Relaxed surfaces of MgTi4N5 (Immm)

Miller indices refer to the conventional cell with roughly a = 3.0 Å, b = 4.2 Å, c = 15.1 Å. A slab's termination, or an adsorbate's site, needn't be the most stable one. Unless it was free, the lattice is the bulk crystal's, which may come from another functional.

A (010) slab with CO added as an adsorbate (CMg8N40OTi32), relaxed in RPBE with the first 40 atoms held:
82
Lattice="6.0683 0 0 0 15.198 0 0 0 21.1" pbc="T T F"
Mg 0 0 5.987
Mg 3.034 0 5.987
N 1.517 1.654 6.053
N 4.551 1.654 6.053
N 1.517 4.602 6.074
N 4.551 4.602 6.074
N 1.517 7.599 6.069
N 4.551 7.599 6.069
N 1.517 10.596 6.074
N 4.551 10.596 6.074
N 1.517 13.544 6.053
N 4.551 13.544 6.053
Ti 0 3.075 6.229
Ti 3.034 3.075 6.229
Ti 0 12.123 6.229
Ti 3.034 12.123 6.229
Ti 0 6.095 6.271
Ti 3.034 6.095 6.271
Ti 0 9.103 6.271
Ti 3.034 9.103 6.271
N 0 0 8.17
N 3.034 0 8.17
Ti 1.517 1.491 8.198
Ti 4.551 1.491 8.198
N 0 3.032 8.191
N 3.034 3.032 8.191
N 0 6.051 8.228
N 3.034 6.051 8.228
N 0 9.147 8.228
N 3.034 9.147 8.228
N 0 12.166 8.191
N 3.034 12.166 8.191
Ti 1.517 13.707 8.198
Ti 4.551 13.707 8.198
Ti 1.517 4.531 8.306
Ti 4.551 4.531 8.306
Mg 1.517 7.599 8.288
Mg 4.551 7.599 8.288
Ti 1.517 10.667 8.306
Ti 4.551 10.667 8.306
Mg 3.035 0.001 10.307
Mg 6.068 0.001 10.307
Ti 0.014 3.085 10.308
Ti 3.02 3.085 10.308
Ti 0 12.129 10.292
Ti 3.034 12.129 10.292
N 1.517 1.546 10.371
N 4.551 1.555 10.362
N 1.517 4.572 10.392
N 4.551 4.571 10.409
Ti 0.026 6.096 10.429
Ti 3.008 6.096 10.428
N 1.517 7.599 10.432
N 4.551 7.606 10.425
Ti 3.038 9.086 10.403
Ti 6.064 9.086 10.403
N 1.517 10.631 10.406
N 4.551 10.631 10.405
N 1.517 13.649 10.367
N 4.551 13.652 10.368
Ti 1.517 1.482 12.324
Ti 4.551 1.516 12.314
Ti 1.517 13.691 12.323
Ti 4.551 13.699 12.324
Ti 4.551 4.543 12.367
Ti 1.517 10.677 12.367
Ti 4.551 10.68 12.367
N 3.046 2.985 12.516
N 6.057 2.985 12.516
Ti 1.517 4.492 12.459
N 3.062 5.97 12.531
N 6.041 5.97 12.531
N 0.001 9.258 12.544
N 3.033 9.258 12.544
N 0 12.203 12.522
N 3.034 12.203 12.522
N 0.001 15.196 12.524
N 3.032 15.195 12.524
Mg 1.517 7.609 12.616
Mg 4.551 7.613 12.609
C 1.521 4.591 14.68
O 1.525 4.704 15.826

A (010) slab with CO added as an adsorbate (CMg8N40OTi32), relaxed in RPBE with the first 40 atoms held:
82
Lattice="6.0683 0 0 0 15.198 0 0 0 21.1" pbc="T T F"
Mg 0 0 5.987
Mg 3.034 0 5.987
N 1.517 1.654 6.053
N 4.551 1.654 6.053
N 1.517 4.602 6.074
N 4.551 4.602 6.074
N 1.517 7.599 6.069
N 4.551 7.599 6.069
N 1.517 10.596 6.074
N 4.551 10.596 6.074
N 1.517 13.544 6.053
N 4.551 13.544 6.053
Ti 0 3.075 6.229
Ti 3.034 3.075 6.229
Ti 0 12.123 6.229
Ti 3.034 12.123 6.229
Ti 0 6.095 6.271
Ti 3.034 6.095 6.271
Ti 0 9.103 6.271
Ti 3.034 9.103 6.271
N 0 0 8.17
N 3.034 0 8.17
Ti 1.517 1.491 8.198
Ti 4.551 1.491 8.198
N 0 3.032 8.191
N 3.034 3.032 8.191
N 0 6.051 8.228
N 3.034 6.051 8.228
N 0 9.147 8.228
N 3.034 9.147 8.228
N 0 12.166 8.191
N 3.034 12.166 8.191
Ti 1.517 13.707 8.198
Ti 4.551 13.707 8.198
Ti 1.517 4.531 8.306
Ti 4.551 4.531 8.306
Mg 1.517 7.599 8.288
Mg 4.551 7.599 8.288
Ti 1.517 10.667 8.306
Ti 4.551 10.667 8.306
Mg 0 0 10.309
Mg 3.034 0 10.309
Ti 0.002 3.067 10.292
Ti 3.032 3.067 10.292
Ti 0.002 12.131 10.292
Ti 3.032 12.131 10.292
N 1.517 1.546 10.369
N 4.551 1.547 10.369
N 1.517 4.566 10.405
N 4.551 4.565 10.404
Ti 0.005 6.116 10.413
Ti 3.029 6.116 10.413
N 1.517 7.599 10.441
N 4.551 7.599 10.43
Ti 0.006 9.082 10.413
Ti 3.029 9.082 10.413
N 1.517 10.631 10.406
N 4.551 10.632 10.405
N 1.517 13.652 10.369
N 4.551 13.65 10.369
Ti 1.517 1.501 12.325
Ti 4.551 1.503 12.325
Ti 1.517 13.696 12.325
Ti 4.551 13.696 12.325
Ti 1.517 4.516 12.366
Ti 4.551 4.518 12.364
Ti 1.517 10.68 12.366
Ti 4.551 10.681 12.363
N 0 0 12.527
N 3.034 0 12.527
N 0.001 2.993 12.524
N 3.033 2.993 12.524
N 3.041 5.936 12.538
N 6.061 5.936 12.538
N 3.041 9.262 12.537
N 6.062 9.262 12.537
N 0.001 12.204 12.524
N 3.034 12.204 12.524
Mg 4.551 7.6 12.609
Mg 1.517 7.599 12.693
C 1.517 7.511 15.085
O 1.517 7.417 16.226
